Relaxed point defects in C6H12O (Pc)

Each is one defect in a periodic cell, named by the atoms that it adds and removes. Nearby atoms may have rearranged, and its site needn't be the most stable one. Unless it was free, the lattice is the bulk crystal's, which may come from another functional.

Mg in place of one C atom (C47H96MgO8, charge -2), loosely relaxed in r2SCAN+rVV10:
152
Lattice="2.4278 6.2837 -7.5582 2.4278 -6.2837 -7.5582 -11.876 0 -0.0187" pbc="T T T"
H -7.102 -0.141 -14.086
H -1.286 -0.498 -13.673
H 2.581 -0.723 -13.125
H -1.578 1.586 -12.882
H -3.531 -0.094 -12.743
H -6.894 -1.531 -12.372
O 0.575 -2.049 -12.167
C 2.382 -0.492 -12.07
H 1.658 0.332 -12.038
H -5.566 1.077 -12.025
H -2.066 -2.538 -11.928
H -7.748 0.761 -11.874
C -1.687 1.802 -11.803
C -3.623 0.186 -11.685
C -4.606 1.351 -11.571
C 2.74 -2.89 -11.403
C 1.763 -1.719 -11.427
C -8.196 -0.111 -11.383
C -7.206 -1.276 -11.349
H -1.531 -0.277 -11.269
O -0.426 2.099 -11.255
H -4.02 -0.698 -11.17
C -2.246 0.544 -11.131
H 2.216 2.398 -10.897
H -6.303 -0.981 -10.802
H -7.14 -3.355 -10.729
C -7.841 -2.511 -10.709
H -7.184 2.783 -10.67
C -7.882 3.632 -10.665
H -2.767 3.196 -10.582
H -4.809 1.558 -10.509
H -2.696 -3.175 -10.413
H 1.478 -1.456 -10.395
H -8.427 0.196 -10.353
H -2.311 0.735 -10.052
H -0.485 -4.203 -9.884
H -0.715 2.394 -9.841
H -8.051 -2.296 -9.649
H -4.891 -2.198 -9.611
H -8.117 3.825 -9.609
H -5.047 3.851 -9.378
H 1.27 0.531 -9.225
O -1.076 2.455 -8.885
H -2.837 4.92 -8.89
H -8.16 -4.726 -8.673
H 1.612 -3.136 -8.666
H -2.521 -1.485 -8.723
H -4.367 0.267 -8.74
H -8.433 1.649 -8.67
H -5.893 -3.231 -8.601
C -5.142 -2.432 -8.565
H -6.584 -0.816 -8.464
H -1.129 3.371 -8.542
H -3.443 -3.769 -8.367
H 0.732 -0.89 -8.358
H 1.672 3.419 -8.253
C -5.196 3.745 -8.292
H -6.81 5.189 -8.294
O -0.7 -4.325 -8.231
C 1.154 0.111 -8.207
H -5.854 2.877 -8.159
H -8.69 -0.758 -8.086
H -3.33 2.633 -8.038
H -8.929 5.532 -8.045
C -5.722 -1.185 -7.898
H -1.105 -3.523 -7.76
C -3.885 -2.909 -7.848
C -2.956 4.741 -7.809
C -5.878 5 -7.751
C -2.838 -1.803 -7.714
C -4.666 -0.091 -7.743
C -9.367 -6.148 -7.578
C -8.417 -4.955 -7.628
C 0.534 -4.619 -7.566
C 1.467 -3.414 -7.613
C -9.329 0.012 -7.599
C -8.499 1.308 -7.625
C -3.839 3.51 -7.629
H -5.441 -5.471 -7.382
H -2.934 -5.741 -7.308
H -7.468 1.062 -7.321
Mg -0.041 1.671 -7.318
O -1.632 4.566 -7.32
H -5.091 0.778 -7.226
C 1.574 3.116 -7.19
C -3.604 5.968 -7.193
H -7.481 -5.205 -7.118
H -8.402 -2.852 -7.072
H 0.992 -2.555 -7.13
O -1.677 -2.28 -7.051
C -9.06 -3.725 -6.993
C -3.434 -0.597 -7
H -6.106 -1.458 -6.903
H -2.674 0.189 -6.883
H -4.136 -3.25 -6.835
C -8.973 2.501 -6.777
H -8.127 3.226 -6.777
H -6.163 4.819 -6.705
H -3.967 3.33 -6.553
H 1.415 4.058 -6.646
H 0.309 -4.855 -6.512
H -9.395 -0.325 -6.547
H -1.67 4.298 -6.365
H -1.408 1.623 -6.111
H -1.763 -2.225 -5.999
H -3.711 -0.906 -5.982
H -9.202 -3.909 -5.917
H -6.387 -3.832 -5.753
H -9.042 2.166 -5.726
H -6.114 2.335 -5.655
H 0.193 -0.85 -5.53
H -5.754 -0.201 -5.048
H -3.676 1.498 -5.01
H 0.496 -3.309 -4.853
H 0.521 3.098 -4.881
C -6.473 -3.67 -4.668
H -9.325 -1.644 -4.741
H -4.687 -2.434 -4.582
O -1.883 -2.177 -4.585
C -6.277 2.51 -4.582
H -7.175 -2.835 -4.542
C -0.042 -0.625 -4.477
H -0.748 0.212 -4.514
H -7.818 0.993 -4.472
H -6.979 3.35 -4.519
H -2.378 -3.186 -4.163
H -10.177 0.629 -4.248
H -2.16 3.37 -4.242
C -5.104 -3.323 -4.093
C -5.913 0.085 -3.999
C -6.889 1.259 -3.958
C -3.966 1.693 -3.966
C -0.706 -1.846 -3.865
C -4.952 2.86 -3.912
C 0.271 -3.025 -3.814
C -10.635 -0.244 -3.765
C -9.655 -1.414 -3.718
H -6.347 -0.793 -3.508
H -3.852 -0.392 -3.462
C -4.569 0.432 -3.358
H -0.165 2.531 -3.364
O -2.746 2.037 -3.307
H -8.755 -1.137 -3.152
H -7.154 1.483 -2.915
H -0.989 -1.606 -2.821
H -10.878 0.058 -2.736
H -4.703 0.61 -2.281
H -1.129 0.648 -1.723
H -7.24 0.191 -1.336
C -1.265 0.443 -0.651
H -1.945 -0.411 -0.563
C -7.391 -0.062 -0.278

Mg in place of one C atom (C47H96MgO8), loosely relaxed in r2SCAN+rVV10:
152
Lattice="2.4278 6.2837 -7.5582 2.4278 -6.2837 -7.5582 -11.876 0 -0.0187" pbc="T T T"
C -1.156 -0.37 -14.653
H -7.125 -0.161 -14.148
H -1.35 -0.544 -13.586
H 2.489 -0.813 -13.155
H -1.471 1.404 -12.729
H -3.475 -0.237 -12.616
H -6.89 -1.598 -12.497
O 0.537 -2.188 -12.074
C 2.349 -0.61 -12.084
H -5.484 1.06 -12.067
H 1.616 0.205 -12.011
H -7.775 0.649 -12.005
H -2.155 -2.549 -11.868
C -1.598 1.647 -11.66
C -3.607 0.104 -11.58
C -4.54 1.313 -11.57
C -2.548 2.85 -11.601
C -7.195 -1.37 -11.466
C -8.193 -0.213 -11.469
C 1.781 -1.858 -11.432
H -1.557 -0.423 -11.068
O -0.33 1.918 -11.105
H -4.058 -0.735 -11.037
C -2.24 0.435 -10.986
H 2.324 2.362 -11.007
H -7.081 -3.455 -10.876
H -6.285 -1.073 -10.931
C -7.796 -2.623 -10.83
H -7.099 2.829 -10.82
H -4.795 1.575 -10.532
H -2.735 3.133 -10.549
H -2.794 -3.225 -10.368
H 1.556 -1.648 -10.379
H -8.357 0.121 -10.437
H -0.526 -4.277 -9.932
H -2.362 0.662 -9.913
H -7.982 -2.434 -9.762
H -8.025 3.794 -9.68
H -5.032 -2.314 -9.506
Mg 0.299 1.41 -9.376
H -1.476 2.878 -9.374
H -5.039 3.924 -9.394
H 2.115 -0.533 -9.09
H -2.681 -1.482 -8.864
H -4.621 0.232 -8.825
H -2.757 4.82 -8.739
H -8.128 -4.674 -8.634
H 1.633 -3.086 -8.627
H -8.251 1.466 -8.595
O -1.11 2.493 -8.563
H 1.663 3.376 -8.526
H -5.926 -3.329 -8.384
C -5.214 -2.497 -8.436
C 1.503 -0.002 -8.353
H -6.763 5.384 -8.408
O -0.689 -4.286 -8.296
H -6.726 -0.942 -8.33
C -5.269 3.819 -8.323
H -3.452 -3.759 -8.247
H -5.983 2.991 -8.242
H -8.903 5.587 -8.128
H 0.756 -0.746 -8.031
H -3.532 2.567 -7.953
H -1.065 -3.453 -7.891
C -3.895 -2.877 -7.766
C -2.903 -1.72 -7.813
C -5.812 -1.242 -7.8
C -4.81 -0.087 -7.79
H -1.275 3.198 -7.825
C -5.886 5.117 -7.808
C -2.995 4.644 -7.677
C -9.369 -6.127 -7.626
C -8.417 -4.934 -7.605
C 0.529 -4.598 -7.602
C 1.467 -3.399 -7.586
C -3.982 3.488 -7.569
C -8.405 1.415 -7.506
H -5.323 -5.397 -7.386
C 1.68 3.221 -7.435
H -5.233 0.783 -7.274
H -2.851 -5.84 -7.168
O -1.647 -2.079 -7.229
C -9.448 0.326 -7.198
H -2.756 0.335 -7.189
H 0.936 2.467 -7.168
H -8.072 3.545 -7.248
H -7.496 -5.205 -7.076
H 0.983 -2.555 -7.085
C -3.485 -0.485 -7.138
H -7.432 1.152 -7.073
O -1.736 4.339 -7.055
H -8.409 -2.852 -6.99
C -8.82 2.787 -6.983
H 1.357 4.161 -6.985
C -9.072 -3.725 -6.947
H -8.913 -0.58 -6.866
H -6.115 -1.476 -6.769
H -6.248 4.954 -6.782
H -4.066 -3.143 -6.713
H 0.274 -4.874 -6.563
H -4.204 3.323 -6.505
H 1.846 0.647 -6.303
H -1.745 -2.148 -6.233
H -3.637 -0.714 -6.073
H -1.849 4.212 -6.058
H -9.235 -3.937 -5.879
H -8.83 2.742 -5.885
H -6.174 -3.964 -5.751
H -6.204 2.401 -5.639
H 0.108 -0.764 -5.512
H -5.872 -0.191 -5.075
H -3.874 1.464 -5.033
H 0.512 2.994 -4.978
H 0.537 -3.252 -4.94
H -9.359 -1.517 -4.812
C -6.324 -3.757 -4.682
H -6.995 -2.89 -4.629
O -1.863 -2.227 -4.613
C -6.38 2.536 -4.562
H -4.504 -2.566 -4.519
H -7.933 1.021 -4.544
H -7.064 3.388 -4.468
C -0.105 -0.597 -4.446
H -0.854 0.202 -4.383
H -2.223 -3.102 -4.223
H -10.274 0.703 -4.165
H -2.253 3.272 -4.074
C -6.052 0.086 -4.027
C -7.019 1.271 -3.991
C -4.097 1.66 -3.974
C 0.329 -3.011 -3.888
C -0.692 -1.875 -3.872
C -5.052 2.843 -3.875
C 0.337 3.264 -3.927
C -9.669 -1.343 -3.771
C 1.182 -0.212 -3.716
H -6.505 -0.793 -3.553
H -4.009 -0.423 -3.453
C -4.715 0.412 -3.361
O -2.833 1.955 -3.366
H -0.102 2.386 -3.438
C -10.25 -2.632 -3.194
H -8.768 -1.051 -3.218
H -7.324 1.468 -2.953
H -0.988 -1.675 -2.824
H -10.929 0.021 -2.686
H -4.86 0.6 -2.286
H -1.082 0.745 -1.776
H -7.071 0.231 -1.307
H -1.942 -0.358 -0.697
C -1.25 0.494 -0.719
C -7.309 -0.016 -0.263

Mg in place of one C atom (C47H96MgO8, charge +2), loosely relaxed in r2SCAN+rVV10:
152
Lattice="2.4278 6.2837 -7.5582 2.4278 -6.2837 -7.5582 -11.876 0 -0.0187" pbc="T T T"
H 4.518 -0.099 -14.146
H -1.17 -0.762 -13.658
H 2.565 -0.671 -13.103
H -3.49 -0.154 -12.75
H -1.461 1.496 -12.621
H -6.853 -1.392 -12.383
H -5.582 1.037 -12.229
O 0.527 -2.121 -12.044
C 2.352 -0.486 -12.037
H 1.601 0.313 -11.982
H -2.196 -2.437 -11.903
H -7.808 0.811 -11.799
C -3.703 0.112 -11.706
C -4.671 1.293 -11.676
C -1.765 1.698 -11.582
C 2.79 -2.902 -11.503
C -2.72 2.882 -11.544
C 1.787 -1.758 -11.433
C -7.205 -1.227 -11.353
C -8.229 -0.092 -11.342
H -0.112 2.747 -11.285
H -4.154 -0.774 -11.245
H -1.678 -0.377 -11.041
C -2.397 0.453 -10.994
H -7.058 -3.347 -10.897
H 2.245 2.473 -10.938
C -7.786 -2.531 -10.808
H -6.326 -0.935 -10.766
O -0.555 1.988 -10.825
H -4.979 1.493 -10.637
H -7.189 2.958 -10.619
H -2.927 3.115 -10.488
H -2.82 -3.082 -10.378
H 1.532 -1.564 -10.379
H -8.467 0.174 -10.3
H -2.623 0.655 -9.937
H -7.988 -2.419 -9.731
H -0.523 -3.981 -9.605
H -8.187 4.032 -9.644
H -5.062 3.944 -9.508
H -4.992 -2.497 -9.395
H -0.83 1.913 -9.396
H -2.829 -1.405 -9.033
H -4.77 0.106 -8.861
H 1.942 2.528 -8.851
H -2.714 4.755 -8.926
H 1.863 -3.027 -8.778
H -8.116 -4.844 -8.665
H 1.066 0.367 -8.5
H -7.535 1.352 -8.476
O -0.619 -3.902 -8.447
O -1.084 1.729 -8.396
H -5.933 2.93 -8.366
C -5.228 3.765 -8.436
C -5.073 -2.642 -8.307
H -3.488 2.486 -8.295
H -6.724 5.323 -8.298
H -3.192 -3.735 -8.212
H -5.692 -3.535 -8.163
H -6.707 -1.239 -8.174
H -0.955 -2.963 -8.067
H -8.771 -0.665 -8.137
H -9.172 5.535 -8.121
C -2.834 -1.617 -7.951
H -1.273 2.599 -7.962
C -2.931 4.523 -7.873
C -4.866 -0.176 -7.803
C 1.833 2.305 -7.784
C -3.901 3.366 -7.791
C -5.807 5.016 -7.782
C 0.563 -4.35 -7.723
C 1.629 -3.268 -7.732
C -3.671 -2.872 -7.735
C -5.745 -1.42 -7.686
C 2.336 -6.117 -7.625
C -8.459 -5.036 -7.636
C 1.555 0.795 -7.605
O -1.451 -1.755 -7.515
Mg -0.804 0.039 -7.528
C -7.929 1.251 -7.456
C -8.955 0.112 -7.391
H 1.027 2.932 -7.396
H -8.212 3.435 -7.35
H -0.998 4.768 -7.428
H -5.201 -5.534 -7.252
H 1.236 -2.354 -7.263
H -2.908 0.495 -7.335
H -5.311 0.679 -7.29
O -1.662 4.079 -7.26
H -2.735 -5.989 -7.232
C -3.482 -0.448 -7.226
C -3.463 5.756 -7.166
H -7.587 -5.388 -7.074
H -8.216 -2.951 -7.076
C -8.716 2.503 -7.078
C -8.982 -3.733 -7.033
H -7.09 1.065 -6.79
H 0.229 -4.544 -6.693
H -3.729 -3.085 -6.657
H 0.961 0.672 -6.676
H -4.058 3.109 -6.732
H -6.091 4.775 -6.747
H -5.957 -1.624 -6.626
H -8.925 -0.375 -6.412
H -3.536 -0.675 -6.151
H -9.207 -3.89 -5.967
H -8.887 2.529 -5.992
H -6.254 -3.89 -5.77
H 0.251 -1.012 -5.689
H -1.72 -2.29 -5.642
H -6.205 2.461 -5.629
H -1.785 4.096 -5.46
H -5.785 -0.118 -5.025
H -3.845 1.58 -4.993
H 0.567 3.169 -5.008
H 0.573 -3.275 -4.878
H -9.296 -1.586 -4.763
H -0.813 0.183 -4.818
C -6.458 -3.733 -4.7
O -1.903 -2.25 -4.678
C -0.07 -0.628 -4.701
H -7.146 -2.881 -4.637
C -6.39 2.599 -4.555
H -10.239 0.698 -4.497
H -7.895 1.039 -4.505
H -7.098 3.432 -4.471
H -4.667 -2.519 -4.426
C -0.714 -1.816 -3.994
C 1.174 -0.146 -3.951
C -5.988 0.167 -3.982
C -6.987 1.324 -3.96
C 0.293 -2.95 -3.864
C -4.103 1.793 -3.944
C -5.071 2.961 -3.878
C -9.696 -1.284 -3.784
H -2.456 2.947 -3.767
H -6.414 -0.721 -3.501
H -0.078 2.474 -3.512
H -3.937 -0.275 -3.376
C -4.668 0.543 -3.303
O -2.846 2.137 -3.282
H -8.846 -0.925 -3.193
C -10.338 -2.501 -3.12
H -1.05 -1.496 -2.997
H 0.867 0.239 -2.969
H -7.295 1.527 -2.924
H -4.84 0.746 -2.235
H -1.139 0.827 -1.846
H -7.06 0.208 -1.266
H -2.151 -0.117 -0.759
C -1.356 0.644 -0.784
C -7.228 -0.118 -0.231

Mg in place of one C atom (C47H96MgO8, charge -1, atomic moments summing to 0.3 μB), loosely relaxed in r2SCAN+rVV10:
152
Lattice="2.4278 6.2837 -7.5582 2.4278 -6.2837 -7.5582 -11.876 0 -0.0187" pbc="T T T"
H -7.096 -0.186 -14.115
H -1.286 -0.623 -13.626
H 2.446 -0.793 -13.114
H -1.475 1.477 -12.761
H -3.472 -0.202 -12.712
H -6.913 -1.553 -12.286
O 0.498 -2.168 -12.08
C 2.283 -0.552 -12.055
H -5.53 1.005 -12.114
H 1.554 0.271 -12.024
H -7.842 0.71 -11.986
H -2.094 -2.581 -11.865
C -3.617 0.101 -11.666
C -1.651 1.711 -11.692
C -4.588 1.282 -11.626
C -2.65 2.875 -11.647
H 2.469 2.448 -11.478
C 1.684 -1.768 -11.367
C 3.595 -0.117 -11.396
C 2.685 -2.917 -11.294
C -7.28 -1.266 -11.292
H -4.047 -0.768 -11.15
H -6.971 3 -11.206
H -1.554 -0.364 -11.141
C -2.266 0.468 -11.052
O -0.442 2.069 -11.071
H -6.405 -0.926 -10.724
H -7.188 -3.321 -10.6
C -7.901 -2.487 -10.614
H -4.84 1.519 -10.581
H -2.815 3.148 -10.592
H -2.704 -3.248 -10.352
H -8.502 0.293 -10.42
H 1.385 -1.49 -10.349
H -2.391 0.665 -9.977
H -8.029 3.704 -9.987
H -8.125 -2.247 -9.565
H -5.089 -2.333 -9.506
Mg 0.74 1.654 -9.476
H -1.22 2.535 -9.456
H -5.011 3.885 -9.449
H -2.689 -1.538 -8.934
H 2.092 -0.662 -8.909
H -4.627 0.188 -8.852
H 1.649 -3.273 -8.827
H -2.701 4.744 -8.787
H -8.127 -4.834 -8.732
O -1.048 2.198 -8.546
H -5.958 -3.342 -8.358
C -5.237 -2.519 -8.431
H -8.347 1.664 -8.392
C -5.23 3.757 -8.377
H -6.733 5.313 -8.412
O -0.693 -4.384 -8.322
H -3.486 -3.802 -8.299
H -6.731 -0.949 -8.256
C 1.522 0.01 -8.254
H -5.951 2.933 -8.31
H 1.558 3.439 -8.062
H -8.929 5.47 -8.082
H -3.481 2.5 -8.047
H -1.068 -3.535 -7.938
C -2.892 -1.774 -7.878
H 0.673 -0.598 -7.899
H -1.19 2.961 -7.918
C 1.491 -3.474 -7.76
C -3.903 -2.916 -7.804
C -5.798 -1.26 -7.771
C -4.781 -0.118 -7.807
C -5.844 5.044 -7.833
C -8.407 -5.023 -7.685
C -2.941 4.564 -7.726
C -9.368 -6.21 -7.613
C 0.545 -4.661 -7.643
C -3.936 3.409 -7.643
H -5.274 -5.473 -7.392
H 1.034 -2.569 -7.35
O -1.641 -2.165 -7.312
H -2.701 0.281 -7.288
H -5.18 0.762 -7.288
C -8.436 1.474 -7.313
H -2.8 -5.921 -7.215
H -7.481 -5.267 -7.151
H -8.375 -2.9 -7.222
C -3.439 -0.525 -7.196
C -9.045 -3.762 -7.108
C -9.434 0.321 -7.078
O -1.689 4.248 -7.111
C -3.534 5.834 -7.139
H -7.434 1.201 -6.951
C 1.603 3.21 -6.98
H -8.157 3.578 -6.85
H -8.855 -0.568 -6.772
H 0.871 2.421 -6.78
H -6.185 4.863 -6.803
H -4.044 -3.183 -6.748
H -6.054 -1.493 -6.727
H 0.319 -4.846 -6.58
C -8.872 2.773 -6.623
H -4.152 3.222 -6.581
H 1.286 4.104 -6.442
H -1.723 -2.202 -6.302
H 1.842 0.58 -6.179
H -3.556 -0.74 -6.124
H -1.81 4.166 -6.121
H -9.198 -3.893 -6.027
H -6.274 -3.95 -5.801
H 0.058 -0.465 -5.588
H -6.201 2.401 -5.595
H -8.824 2.623 -5.536
H 0.669 -2.953 -5.352
H -5.888 -0.182 -5.066
H -3.847 1.427 -5.042
H -9.26 -1.147 -4.865
H 0.472 3.025 -4.754
C -6.421 -3.758 -4.728
H -7.119 -2.914 -4.659
O -1.843 -2.183 -4.745
H -4.63 -2.53 -4.569
C -0.152 -0.45 -4.508
H -7.92 1.045 -4.454
C -6.341 2.532 -4.512
H -7.01 3.392 -4.397
H -2.237 -3.008 -4.266
C 0.447 -2.875 -4.283
H -0.942 0.292 -4.334
C -0.625 -1.823 -4.068
H -10.386 0.892 -4.059
H -2.256 3.279 -4.088
C -6.04 0.079 -4.009
C -4.06 1.619 -3.979
C -6.987 1.277 -3.931
C -4.994 2.819 -3.863
C -9.66 -1.139 -3.844
C 1.112 -0.085 -3.717
C -10.181 -2.527 -3.496
H -6.496 -0.801 -3.541
H -3.993 -0.468 -3.473
C -4.686 0.377 -3.366
O -2.792 1.906 -3.378
H -8.827 -0.864 -3.182
H -0.199 2.516 -3.216
H -0.852 -1.812 -2.983
H -7.252 1.472 -2.881
H 0.836 0.022 -2.66
H -2.915 1.939 -2.383
H -4.81 0.558 -2.288
H -1.133 0.547 -1.765
H -7.042 0.17 -1.328
C -1.268 0.376 -0.688
H -1.955 -0.473 -0.585
C -7.267 -0.089 -0.285

Mg in place of one C atom (C47H96MgO8, charge +1, atomic moments summing to 0.6 μB), loosely relaxed in r2SCAN+rVV10:
152
Lattice="2.4278 6.2837 -7.5582 2.4278 -6.2837 -7.5582 -11.876 0 -0.0187" pbc="T T T"
H -0.242 0.118 -14.515
H -7.12 -0.114 -14.257
H -1.301 -0.844 -13.474
H 2.479 -0.732 -13.16
H -6.901 -1.591 -12.716
H -3.277 -0.177 -12.492
H -1.313 1.571 -12.465
C 2.416 -0.546 -12.077
H -7.671 0.667 -12.056
H -5.414 0.97 -12.074
H -2.2 -2.491 -11.956
O 0.546 -2.039 -11.924
H 1.714 0.289 -11.944
C -7.116 -1.397 -11.656
H 0.164 -2.871 -11.479
C -8.075 -0.212 -11.541
C -3.507 0.154 -11.469
C -4.522 1.294 -11.526
C -2.634 2.963 -11.484
C 1.864 -1.794 -11.412
C -1.607 1.836 -11.432
H -6.159 -1.149 -11.182
C -7.708 -2.657 -11.026
H -3.927 -0.717 -10.951
H 2.285 2.522 -11.004
H -7.108 2.929 -10.898
H -1.473 -0.223 -10.793
C -2.212 0.594 -10.783
O -0.448 2.26 -10.734
H -8.155 0.067 -10.48
H -4.851 1.548 -10.506
H -2.833 -3.107 -10.428
H -2.852 3.26 -10.446
H 1.768 -1.609 -10.329
H -0.551 -4.117 -9.896
H -7.809 -2.506 -9.941
H -7.972 3.969 -9.771
H 1.701 0.361 -9.663
H -2.448 0.836 -9.728
H -5.043 -2.465 -9.481
H -4.967 3.991 -9.488
Mg -0.166 1.715 -8.985
H 1.648 3.103 -8.905
H -2.805 -1.395 -8.822
H -4.904 0.086 -8.804
H -8.152 1.428 -8.805
H -8.113 -4.56 -8.677
H 1.711 -2.942 -8.61
C 1.421 0.08 -8.645
H -2.556 4.584 -8.597
H 0.595 -0.628 -8.528
H -6.015 3.019 -8.465
H -5.825 -3.583 -8.374
C -5.208 -2.677 -8.413
C -5.246 3.8 -8.441
H -6.626 5.47 -8.411
C 1.172 -5.624 -8.333
O -0.659 -4.081 -8.263
H -6.881 -1.304 -8.328
H -3.325 -3.754 -8.225
H -3.623 2.393 -8.15
H -1.031 -3.261 -7.838
C -3.006 -1.661 -7.773
C -5.949 -1.498 -7.781
C -5.077 -0.248 -7.77
C 1.636 3.173 -7.801
C -5.787 5.086 -7.819
C -9.373 -6.028 -7.719
C -8.395 -4.857 -7.655
C -3.856 -2.926 -7.74
C -8.439 1.348 -7.746
C -4.026 3.295 -7.674
C -4.696 6.151 -7.717
C 0.564 -4.438 -7.606
C 1.536 -3.265 -7.572
C 2.418 0.216 -7.555
H 1.416 4.215 -7.566
C -2.944 4.361 -7.592
H -8.911 -0.744 -7.524
H -8.134 3.456 -7.452
O -1.155 1.614 -7.361
H -5.581 0.581 -7.26
H 0.827 2.598 -7.332
H -5.079 -5.516 -7.224
O -1.705 -1.858 -7.185
H -7.53 1.078 -7.202
C -8.908 2.709 -7.24
H -7.473 -5.166 -7.149
C -3.741 -0.52 -7.093
H -3.133 0.387 -7.121
H 1.072 -2.422 -7.042
H -1.548 2.633 -7.007
C -3.465 5.644 -6.963
C -9.018 -3.662 -6.94
H -8.32 -2.816 -6.935
H -1.332 0.859 -6.784
O -1.803 3.86 -6.834
H -6.18 4.866 -6.813
H -4.006 -3.214 -6.689
H -6.229 -1.756 -6.749
H -4.317 3.019 -6.651
H 0.329 -4.738 -6.57
H 1.915 0.284 -6.58
H -1.815 -1.981 -6.197
H -9.002 2.671 -6.147
H -3.888 -0.785 -6.036
H -9.196 -3.918 -5.885
H -1.884 4.06 -5.812
H -6.143 -3.959 -5.681
H -6.211 2.349 -5.668
H 0.073 -0.708 -5.61
H 0.446 3.066 -5.102
H 0.472 -3.151 -4.973
H -9.351 -1.503 -4.967
H -5.818 -0.19 -5.001
H -3.835 1.519 -4.999
C -6.352 -3.746 -4.622
H -7.077 -2.921 -4.61
C -6.394 2.536 -4.598
O -1.893 -2.044 -4.547
C -0.079 -0.479 -4.543
H -0.802 0.345 -4.474
H -7.91 0.991 -4.503
H -7.098 3.376 -4.549
H -4.618 -2.446 -4.416
H -10.192 0.771 -4.425
H -2.291 -2.827 -4.047
C -6.005 0.122 -3.963
C -6.999 1.284 -3.966
C -4.09 1.75 -3.953
C 0.365 3.298 -4.028
C 0.31 -2.88 -3.92
C -0.672 -1.712 -3.884
C -9.633 -1.267 -3.93
C -10.622 -0.102 -3.917
C -5.077 2.912 -3.922
H -9.453 2.778 -3.592
H -6.433 -0.75 -3.455
H -0.068 2.417 -3.54
H -8.711 -0.981 -3.411
H -3.951 -0.314 -3.37
C -10.237 -2.512 -3.283
C -4.679 0.506 -3.305
O -2.845 2.111 -3.329
H -10.797 0.213 -2.878
H -7.304 1.512 -2.934
H -0.898 -1.457 -2.832
H -4.836 0.721 -2.237
H -1.1 0.938 -1.827
H -6.826 0.172 -1.172
H -1.977 -0.17 -0.773
H -11.355 -0.574 -0.722
